Relaxed crystal structures

CuCoO(AsO4) (P-1), relaxed in r2SCAN+U+rVV10:
{"group": "P-1", "cell": {"a": 5.067, "b": 5.739, "c": 6.722, "alpha": 101.55, "beta": 93.64, "gamma": 96.46}, "sites": [["Cu", "2i", 0.2318, 0.1409, 0.2241], ["Co", "2i", 0.2353, 0.6489, 0.4995], ["As", "2i", 0.276, 0.1923, 0.7638], ["O", "2i", 0.0301, 0.382, 0.3303], ["O", "2i", 0.0587, 0.8656, 0.3133], ["O", "2i", 0.34, 0.2922, 0.0127], ["O", "2i", 0.4054, 0.926, 0.6956], ["O", "2i", 0.4328, 0.3811, 0.6316]]}

CuCoO(AsO4) (P-1), relaxed in r2SCAN+U+rVV10:
{"group": "P-1", "cell": {"a": 7.346, "b": 8.126, "c": 5.947, "alpha": 89.31, "beta": 100.38, "gamma": 105.32}, "sites": [["Co", "2i", 0.314, 0.7036, 0.4619], ["Co", "2i", 0.2876, 0.6989, 0.9556], ["Cu", "2i", 0.0994, 0.3855, 0.6431], ["Cu", "2i", 0.1152, 0.9293, 0.1748], ["As", "2i", 0.3057, 0.0636, 0.7127], ["As", "2i", 0.2957, 0.3374, 0.2004], ["O", "2i", 0.1074, 0.1634, 0.1632], ["O", "2i", 0.125, 0.6952, 0.2037], ["O", "2i", 0.2827, 0.449, 0.9581], ["O", "2i", 0.2984, 0.9521, 0.9535], ["O", "2i", 0.1113, 0.1436, 0.6601], ["O", "2i", 0.1194, 0.6287, 0.6303], ["O", "2i", 0.2926, 0.4591, 0.432], ["O", "2i", 0.305, 0.9383, 0.4885], ["O", "2i", 0.5026, 0.275, 0.2544], ["O", "2i", 0.5016, 0.2357, 0.741]]}

CuCoO(AsO4) (P-1), relaxed in r2SCAN+U+rVV10:
{"group": "P-1", "cell": {"a": 7.666, "b": 8.008, "c": 6.053, "alpha": 89.1, "beta": 105.5, "gamma": 106.88}, "sites": [["Co", "2i", 0.3124, 0.7006, 0.4538], ["Cu", "2i", 0.3, 0.7055, 0.9386], ["Co", "2i", 0.0935, 0.3756, 0.6387], ["Cu", "2i", 0.1146, 0.9136, 0.1627], ["As", "2i", 0.3169, 0.0663, 0.6952], ["As", "2i", 0.2902, 0.3375, 0.1952], ["O", "2i", 0.1025, 0.1518, 0.122], ["O", "2i", 0.1026, 0.6769, 0.2056], ["O", "2i", 0.2849, 0.4555, 0.9588], ["O", "2i", 0.3004, 0.9469, 0.9217], ["O", "2i", 0.1365, 0.1541, 0.6241], ["O", "2i", 0.1378, 0.6328, 0.6301], ["O", "2i", 0.2804, 0.4534, 0.4228], ["O", "2i", 0.3048, 0.942, 0.4626], ["O", "2i", 0.484, 0.2683, 0.2672], ["O", "2i", 0.5239, 0.2366, 0.7507]]}

CuCoO(AsO4) (P-1), relaxed in r2SCAN+U+rVV10:
{"group": "P-1", "cell": {"a": 7.424, "b": 4.812, "c": 5.604, "alpha": 67.39, "beta": 75.58, "gamma": 109.26}, "sites": [["Co", "2i", 0.3952, 0.1966, 0.0118], ["As", "2i", 0.792, 0.3771, 0.0277], ["Cu", "2i", 1.1316, 0.2643, 0.5599], ["O", "2i", 0.1431, 0.1651, 0.2362], ["O", "2i", 0.5436, 0.3505, 0.2089], ["O", "2i", 0.9324, 0.5072, 0.2197], ["O", "2i", 0.3282, 0.7247, 0.2105], ["O", "2i", 0.7221, -0.056, 0.2074]]}

CuCoO(AsO4) (Pnma), relaxed in r2SCAN+U+rVV10:
{"group": "Pnma", "cell": {"a": 8.054, "b": 6.324, "c": 7.257}, "sites": [["Cu", "4b", 0, 0, 0.5], ["Co", "4c", 0.2031, 0.25, 0.2083], ["As", "4c", 0.8975, 0.25, 0.8747], ["O", "4c", 0.7286, 0.25, 0.0094], ["O", "4c", 0.0821, 0.25, 0.9741], ["O", "8d", 0.1199, 0.5378, 0.2697], ["O", "4c", 0.4038, 0.25, 0.1128]]}

CuCoO(AsO4) (Pnnm), relaxed in r2SCAN+U+rVV10:
{"group": "Pnnm", "cell": {"a": 8.589, "b": 8.349, "c": 5.746}, "sites": [["Cu", "4e", 0, 0, 0.2467], ["Co", "4g", 0.3904, 0.1566, 0.5], ["As", "4g", 0.2538, 0.266, 0], ["O", "4g", 0.4308, 0.3788, 0.5], ["O", "4g", 0.4294, 0.3678, 0], ["O", "4g", 0.1099, 0.4055, 0], ["O", "8h", 0.2461, 0.1515, 0.2386]]}

CuCoO(AsO4) (P-1), relaxed in r2SCAN+U+rVV10:
{"group": "P-1", "cell": {"a": 7.279, "b": 4.904, "c": 5.541, "alpha": 81.18, "beta": 63.25, "gamma": 108.84}, "sites": [["Co", "2i", 0.4011, 0.2005, -0.0092], ["As", "2i", 0.8024, 0.3883, 0.0019], ["Cu", "2i", 0.8099, 0.8718, 0.4427], ["O", "2i", 0.1233, 0.2176, 0.236], ["O", "2i", 0.5134, 0.3886, 0.2098], ["O", "2i", 0.9027, 0.5578, 0.2146], ["O", "2i", 0.3031, 0.7909, 0.2052], ["O", "2i", 0.6946, -0.0027, 0.2232]]}

CuCoO(AsO4) (C2/m), relaxed in r2SCAN+U+rVV10:
{"group": "C2/m", "cell": {"a": 9.625, "b": 6.042, "c": 7.358, "beta": 114.95}, "sites": [["Cu", "4e", 0.25, 0.25, 0], ["Co", "4i", 0.0588, 0, 0.2274], ["As", "4i", 0.1169, 0.5, 0.3193], ["O", "4i", 0.1433, 0, 0.037], ["O", "4i", 0.198, 0.5, 0.1548], ["O", "4i", 0.2359, 0.5, 0.5611], ["O", "8j", 0.9957, 0.2796, 0.2684]]}

CuCoO(AsO4) (P-1), relaxed in r2SCAN+U+rVV10:
{"group": "P-1", "cell": {"a": 7.515, "b": 8.131, "c": 5.971, "alpha": 89.34, "beta": 78.52, "gamma": 105.03}, "sites": [["Co", "2i", 0.3244, 0.6991, 0.3042], ["Co", "2i", 0.3048, 0.7025, 0.8028], ["Cu", "2i", 0.0893, 0.3834, 0.5961], ["Cu", "2i", 0.1232, 0.9257, 0.1109], ["As", "2i", 0.2919, 0.0668, 0.5622], ["As", "2i", 0.2833, 0.331, 0.0522], ["O", "2i", 0.1022, 0.1548, 0.0965], ["O", "2i", 0.1314, 0.6923, 0.1316], ["O", "2i", 0.2708, 0.4492, 0.8216], ["O", "2i", 0.2923, 0.9464, 0.795], ["O", "2i", 0.1013, 0.1447, 0.6056], ["O", "2i", 0.1169, 0.6273, 0.5812], ["O", "2i", 0.2841, 0.4442, 0.2917], ["O", "2i", 0.307, 0.9533, 0.329], ["O", "2i", 0.4891, 0.2722, 0.9986], ["O", "2i", 0.4875, 0.2403, 0.5117]]}

CuCoO(AsO4) (P21/c), relaxed in r2SCAN+U+rVV10:
{"group": "P2_1/c", "cell": {"a": 6.096, "b": 5.67, "c": 17.295, "beta": 98.02}, "sites": [["Cu", "4e", 0.0003, 0.2482, 0.249], ["Cu", "4e", 0.4909, 0.5014, 0.751], ["Co", "4e", 0.222, 0.5036, 0.9063], ["Co", "4e", 0.2764, 0.2496, 0.0869], ["As", "4e", 0.2235, 0.5059, 0.4051], ["As", "4e", 0.2781, 0.7482, 0.0851], ["O", "4e", 0.0248, 0.7429, 0.3969], ["O", "4e", 0.0259, 0.242, 0.9021], ["O", "4e", 0.2042, 0.0007, 0.2947], ["O", "4e", 0.2096, 0.0049, 0.7969], ["O", "4e", 0.234, 0.5076, 0.5157], ["O", "4e", 0.2356, 0.5105, 0.0182], ["O", "4e", 0.3105, 0.5132, 0.655], ["O", "4e", 0.3123, 0.512, 0.1564], ["O", "4e", 0.4172, 0.2426, 0.9173], ["O", "4e", 0.4172, 0.7431, 0.4138]]}
